Relaxed surfaces of Cs3AsTe4 (Pnma)

Miller indices refer to the conventional cell with roughly a = 10.4 Å, b = 12.7 Å, c = 11.3 Å. A slab's termination, or an adsorbate's site, needn't be the most stable one. Unless it was free, the lattice is the bulk crystal's, which may come from another functional.

A (110) slab (8 As, 24 Cs and 32 Te atoms), relaxed in r2SCAN with the first 28 atoms held:
64
Lattice="11.3793 0 0 0 16.4217 0 0 0 31.9131" pbc="T T F"
Cs 9.28 14.766 13.223
Cs 4.656 11.313 13.263
Te 0.218 8.194 13.514
Te 8.48 11.089 13.535
As 0.397 2.552 13.93
Cs 7.788 7.371 13.895
Cs 3.591 5.925 13.987
As 10.983 10.744 13.953
Te 2.9 2.207 14.348
Te 11.161 5.101 14.369
Cs 6.723 1.983 14.619
Cs 2.099 14.951 14.66
Te 5.908 14.733 15.541
Te 10.473 1.123 15.662
Te 4.784 8.849 16.251
Te 0.218 11.66 16.372
Cs 1.033 7.989 17.294
Cs 7.788 11.442 17.254
Te 5.471 4.871 17.544
Te 8.589 7.765 17.565
Cs 9.28 4.047 17.926
Cs 2.099 2.601 18.018
As 6.086 7.42 17.983
As 5.293 15.649 17.961
Te 5.908 1.777 18.399
Te 2.79 15.305 18.378
Cs 10.346 15.081 18.65
Cs 3.591 11.627 18.69
Te 5.268 16.05 8.049
Cs 7.985 2.311 8.314
Te 0.521 2.229 9.19
As 5.404 6.237 9.387
Te 5.264 10.824 9.393
Te 9.148 15.485 9.619
As 6.573 14.635 9.728
Cs 1.965 14.986 9.741
Te 2.956 5.576 9.752
Cs 8.878 11.554 9.825
Cs 2.094 9.145 10.167
Cs 4.061 2.137 10.715
Cs 10.61 5.436 10.712
Te 5.977 8.53 10.74
Te 6.761 4.838 11.146
Te 10.584 1.189 11.328
Te 0.831 12.196 12.12
Te 5.602 15.176 12.13
Te 11.291 11.217 19.783
Te 6.521 14.198 19.793
Te 4.894 8.783 20.585
Te 1.071 5.134 20.767
Te 0.287 1.442 21.173
Cs 4.921 4.536 21.201
Cs 9.751 7.835 21.198
Cs 7.784 0.827 21.746
Cs 3.188 14.839 22.089
Te 8.645 4.396 22.161
Cs 7.654 11.408 22.172
As 0.884 11.758 22.185
Te 3.459 10.908 22.294
As 11.094 3.735 22.526
Te 10.953 15.57 22.52
Te 6.211 7.743 22.723
Cs 2.295 7.661 23.599
Te 10.958 10.344 23.864

A (110) slab (8 As, 24 Cs and 32 Te atoms), relaxed in r2SCAN with the first 28 atoms held:
64
Lattice="11.3793 0 0 0 16.4217 0 0 0 32.5238" pbc="T T F"
Te 2.9 11.981 12.638
Te 11.161 14.875 12.659
Cs 2.099 8.303 12.95
Cs 6.723 11.757 12.91
Te 5.908 8.085 13.831
Te 10.473 10.897 13.953
Te 4.784 2.201 14.541
Te 0.218 5.012 14.662
Cs 7.788 4.794 15.544
Cs 1.033 1.341 15.584
Te 5.471 14.644 15.834
Te 8.589 1.117 15.855
Cs 9.28 13.82 16.216
As 6.086 0.772 16.273
As 5.293 9.001 16.251
Cs 2.099 12.375 16.308
Te 2.79 8.657 16.668
Te 5.908 11.551 16.69
Cs 10.346 8.433 16.94
Cs 3.591 4.979 16.98
Te 11.161 4.761 17.862
Te 6.596 7.573 17.983
Te 0.906 15.298 18.571
Te 5.471 1.688 18.693
Cs 9.28 1.47 19.574
Cs 4.656 14.438 19.614
Te 0.218 11.32 19.865
Te 8.48 14.214 19.886
Te 2.59 15.186 8.228
As 5.085 15.926 8.297
Cs 1.705 2.463 8.386
Cs 3.593 11.61 8.958
Cs 10.167 14.928 9.003
Te 5.261 1.809 9.468
Te 6.39 14.211 9.786
Te 11.16 11.409 9.928
Te 0.939 5.539 10.515
Te 5.418 8.653 11.146
Cs 9.346 8.152 11.23
Cs 4.673 4.828 11.63
Te 0.184 1.547 11.84
Te 8.495 4.478 11.756
Cs 3.53 15.746 12
Cs 7.757 0.69 12.17
As 10.984 4.128 12.22
As 0.397 12.324 12.237
As 0.396 5.646 20.304
As 10.982 13.871 20.286
Cs 3.622 9.084 20.354
Cs 7.849 10.45 20.524
Te 11.196 8.227 20.684
Te 2.885 5.296 20.768
Cs 6.706 4.946 20.894
Cs 2.033 1.622 21.294
Te 5.962 1.12 21.378
Te 10.441 4.234 22.008
Te 0.219 14.786 22.596
Te 4.99 11.984 22.738
Te 6.118 7.965 23.056
Cs 1.212 11.267 23.521
Cs 7.787 14.585 23.566
Cs 9.674 7.311 24.138
As 6.295 10.269 24.227
Te 8.79 11.009 24.296

A (011) slab (8 As, 24 Cs and 32 Te atoms), relaxed in r2SCAN with the first 32 atoms held:
64
Lattice="10.4485 0 0 0 17.029 0 0 0 33.3114" pbc="T T F"
As 7.822 5.893 12.896
As 7.851 14.408 12.896
Cs 0.495 2.793 13.394
Cs 4.729 11.307 13.394
Te 10.067 6.764 13.866
Te 5.606 15.278 13.866
Cs 3.491 6.849 13.96
Cs 1.733 15.363 13.96
Te 6.538 4.633 14.855
Te 9.135 13.147 14.855
Te 3.91 2.971 15.761
Te 1.314 11.486 15.761
Cs 6.957 0.755 16.656
Cs 8.715 9.27 16.656
Te 0.381 0.84 16.75
Te 4.843 9.355 16.75
Cs 9.953 4.811 17.223
Cs 5.719 13.326 17.223
As 2.627 1.711 17.72
As 2.598 10.225 17.72
Cs 4.729 5.808 18.333
Cs 0.495 14.323 18.333
Te 1.314 8.143 18.763
Te 3.91 16.658 18.763
Te 7.309 3.31 19.5
Te 8.363 11.825 19.5
Te 2.085 3.383 19.582
Te 3.139 11.898 19.582
Te 9.135 7.065 20.319
Te 6.538 15.579 20.319
Cs 9.953 0.885 20.749
Cs 5.719 9.399 20.749
Te 5.059 1.837 8.313
Te 1.017 10.275 8.362
Cs 8.932 1.548 8.7
Cs 5.564 5.775 8.75
Cs 10.204 13.983 8.868
As 2.661 2.519 9.114
As 3.163 11.254 9.368
Cs 0.369 6.804 9.935
Cs 4.834 15.312 9.861
Te 1.688 0.41 10.429
Te 3.772 8.833 10.519
Te 8.281 4.217 10.984
Te 2.978 4.342 10.957
Te 7.344 12.717 11.022
Te 2.301 12.874 11.192
Te 6.303 8.139 11.701
Te 9.259 16.37 11.854
Cs 5.508 1.866 12.224
Cs 10.08 10.376 12.178
As 7.699 5.055 21.327
As 8.017 13.567 21.334
Cs 0.467 10.523 21.819
Cs 4.807 1.926 21.907
Cs 1.686 5.892 22.234
Te 5.435 5.831 22.357
Te 10.248 14.317 22.368
Cs 3.791 14.118 22.497
Te 8.436 4.083 23.768
Te 7.401 12.357 23.753
Te 0.403 2.876 23.965
Te 5.074 10.94 24.151
Cs 7.612 8.107 24.414

A (230) slab (16 As, 48 Cs and 64 Te atoms), relaxed in r2SCAN with the first 64 atoms held:
128
Lattice="11.3793 0 0 0 40.3055 0 0 0 28.0724" pbc="T T F"
Cs 2.099 16.118 11.474
Cs 3.591 36.27 11.474
As 5.293 0.052 11.564
As 0.397 20.204 11.564
Te 4.784 9.82 11.813
Te 0.906 29.973 11.813
Te 2.9 19.783 11.904
Te 2.79 39.936 11.904
Cs 6.723 19.51 12.126
Cs 10.346 39.662 12.126
Cs 2.099 3.346 12.295
Te 5.471 5.664 12.284
Te 5.908 15.728 12.294
Cs 3.591 23.498 12.295
Te 0.218 25.816 12.284
Te 11.161 35.881 12.294
Te 5.908 2.462 12.504
Cs 9.28 4.78 12.494
Te 0.218 12.551 12.494
Te 11.161 22.615 12.504
Cs 7.788 24.933 12.494
Te 5.471 32.703 12.494
Cs 1.033 8.769 12.663
Cs 4.656 28.922 12.663
Te 8.589 8.495 12.884
Te 8.48 28.648 12.884
Te 10.473 18.458 12.975
Te 6.596 38.611 12.975
As 6.086 8.074 13.224
As 10.983 28.227 13.224
Cs 7.788 12.161 13.314
Cs 9.28 32.314 13.314
Cs 3.591 12.055 14.758
As 5.293 16.142 14.848
Cs 2.099 32.208 14.758
As 0.397 36.294 14.848
Te 0.906 5.757 15.097
Te 4.784 25.91 15.097
Te 2.79 15.72 15.189
Te 2.9 35.873 15.189
Cs 10.346 15.447 15.41
Cs 6.723 35.6 15.41
Te 0.218 1.601 15.568
Te 11.161 11.665 15.578
Cs 2.099 19.436 15.579
Te 5.471 21.754 15.568
Te 5.908 31.818 15.578
Cs 3.591 39.588 15.579
Cs 7.788 0.717 15.778
Te 5.471 8.488 15.778
Te 5.908 18.552 15.788
Cs 9.28 20.87 15.778
Te 0.218 28.641 15.778
Te 11.161 38.705 15.788
Cs 4.656 4.706 15.947
Cs 1.033 24.859 15.947
Te 8.48 4.432 16.168
Te 8.589 24.585 16.168
Te 6.596 14.395 16.26
Te 10.473 34.548 16.26
As 10.983 4.011 16.508
As 6.086 24.164 16.508
Cs 9.28 8.098 16.598
Cs 7.788 28.251 16.598
As 0.559 4.083 7.98
As 5.131 24.236 7.98
Te 3.052 3.555 8.323
Cs 3.656 20.043 8.251
Te 2.637 23.708 8.323
Cs 2.034 40.195 8.251
Te 0.415 8.691 8.623
Te 5.275 28.844 8.623
Cs 6.823 3.125 8.887
Cs 10.246 23.277 8.887
Te 0.755 13.338 9.068
Te 11.18 19.67 9.13
Te 4.935 33.491 9.068
Te 5.889 39.822 9.13
Cs 3.66 7.116 9.208
Cs 8.073 8.729 9.225
Cs 2.03 27.269 9.208
Cs 8.996 28.882 9.225
Te 8.2 12.503 9.528
Te 8.869 32.656 9.528
Te 10.647 2.479 9.569
Te 11.272 6.173 9.61
Cs 4.538 12.961 9.603
Te 6.422 22.631 9.569
Te 5.797 26.326 9.61
Cs 1.152 33.114 9.603
Te 5.457 16.703 9.662
Te 0.232 36.855 9.662
Cs 9.317 16.138 9.853
Cs 7.752 36.29 9.853
As 10.544 11.609 10.077
As 6.525 31.761 10.077
As 0.835 12.607 17.995
As 4.854 32.76 17.995
Cs 2.063 8.078 18.219
Cs 3.627 28.231 18.219
Te 5.922 7.513 18.411
Te 11.147 27.666 18.411
Te 4.957 1.584 18.504
Cs 6.841 11.255 18.469
Te 3.18 11.713 18.545
Te 0.107 18.042 18.462
Te 0.732 21.737 18.504
Cs 10.227 31.408 18.469
Te 2.51 31.865 18.545
Te 5.582 38.195 18.462
Cs 3.306 15.487 18.848
Cs 2.384 35.64 18.848
Te 0.2 4.546 18.943
Cs 7.72 17.099 18.865
Te 5.49 24.699 18.943
Cs 9.349 37.252 18.865
Te 10.625 10.878 19.005
Te 6.444 31.03 19.005
Cs 1.134 0.938 19.185
Cs 4.556 21.091 19.185
Te 10.965 15.525 19.45
Te 6.104 35.678 19.45
Te 8.742 0.508 19.749
Te 8.327 20.661 19.749
Cs 7.723 4.173 19.822
Cs 9.346 24.326 19.822
As 10.821 20.132 20.093
As 6.248 40.285 20.093

A (001) slab (4 As, 12 Cs and 16 Te atoms), relaxed in r2SCAN:
32
Lattice="10.4485 0 0 0 12.6689 0 0 0 27.8687" pbc="T T F"
Te 8.394 3.167 8.037
Cs 0.478 0.453 9.06
Cs 0.478 5.881 9.06
Cs 6.791 9.502 10.139
Te 0.209 9.502 10.262
As 7.921 3.167 10.531
Te 3.817 7.28 10.854
Te 3.817 11.723 10.854
Te 6.652 0.976 11.247
Te 6.652 5.358 11.247
As 2.52 9.502 11.475
Te 10.225 3.167 11.81
Cs 3.667 3.167 12.298
Cs 9.946 6.842 13.244
Cs 9.946 12.161 13.244
Te 7.293 9.502 13.871
Te 2.069 9.502 13.997
Cs 4.721 6.842 14.624
Cs 4.721 12.161 14.624
Cs 8.891 3.167 15.57
Te 5.001 3.167 16.059
As 7.744 9.502 16.394
Te 1.428 0.976 16.622
Te 1.428 5.358 16.622
Te 9.041 7.28 17.014
Te 9.041 11.723 17.014
As 2.697 3.167 17.338
Te 5.433 9.502 17.607
Cs 1.567 9.502 17.729
Cs 5.703 0.453 18.809
Cs 5.703 5.881 18.809
Te 3.17 3.167 19.832

A (120) slab (8 As, 24 Cs and 32 Te atoms), relaxed in r2SCAN with the first 25 atoms held:
64
Lattice="11.3793 0 0 0 24.4373 0 0 0 27.1248" pbc="T T F"
Cs 3.591 12.069 11.713
Cs 4.656 4.627 11.903
Te 8.48 4.326 12.086
Te 5.471 8.397 12.244
As 10.983 3.863 12.366
As 5.293 16.107 12.351
Te 11.161 11.573 12.473
Te 2.79 15.644 12.632
Cs 10.346 15.343 12.815
Cs 9.28 7.901 13.005
Te 6.596 14.187 13.515
Cs 2.099 19.273 13.518
Te 5.908 18.369 13.607
Te 5.471 21.571 13.819
Te 4.784 1.316 13.911
Cs 9.28 20.667 13.908
Cs 2.099 7.602 14.422
Cs 1.033 0.16 14.612
Te 8.589 24.296 14.794
Te 0.218 3.93 14.953
As 0.397 11.639 15.06
As 6.086 23.833 15.075
Te 5.908 7.105 15.182
Te 2.9 11.176 15.34
Cs 6.723 10.875 15.523
Te 4.901 6.53 8.169
Te 4.733 10.35 8.377
Te 5.879 3.994 8.461
Cs 9.487 5.089 8.54
Cs 2.08 16.639 9.075
Te 8.566 8.729 9.23
Cs 1.143 9.188 9.333
As 0.527 20.809 9.459
As 6.016 8.509 9.621
Te 3.033 20.28 9.802
Te 5.908 15.99 9.884
Cs 7.754 12.368 9.95
Cs 6.803 19.664 10.122
Te 0.328 13.008 10.158
Te 10.635 18.906 10.703
Cs 3.4 23.868 10.756
Cs 7.81 0.751 11.192
Te 0.117 1.169 11.166
Te 11.134 22.732 11.285
Te 0.926 5.853 11.409
Cs 7.603 3.464 15.685
Te 10.426 9.652 16.023
Cs 3.463 14.901 16.132
Te 0.227 17.291 16.243
Cs 7.927 16.403 16.394
Te 11.159 14.509 16.462
Te 0.739 20.972 16.814
Te 10.998 2.474 17.247
Cs 4.594 20.363 17.308
Cs 3.611 3.296 17.388
Te 5.457 23.988 17.546
As 5.24 7.471 17.78
Te 8.346 19.754 17.84
Cs 10.276 6.177 17.968
Te 2.697 6.852 18.115
As 10.834 19.161 18.14
Cs 9.294 23.435 18.345
Te 6.539 5.51 18.834
Cs 1.691 10.327 18.75
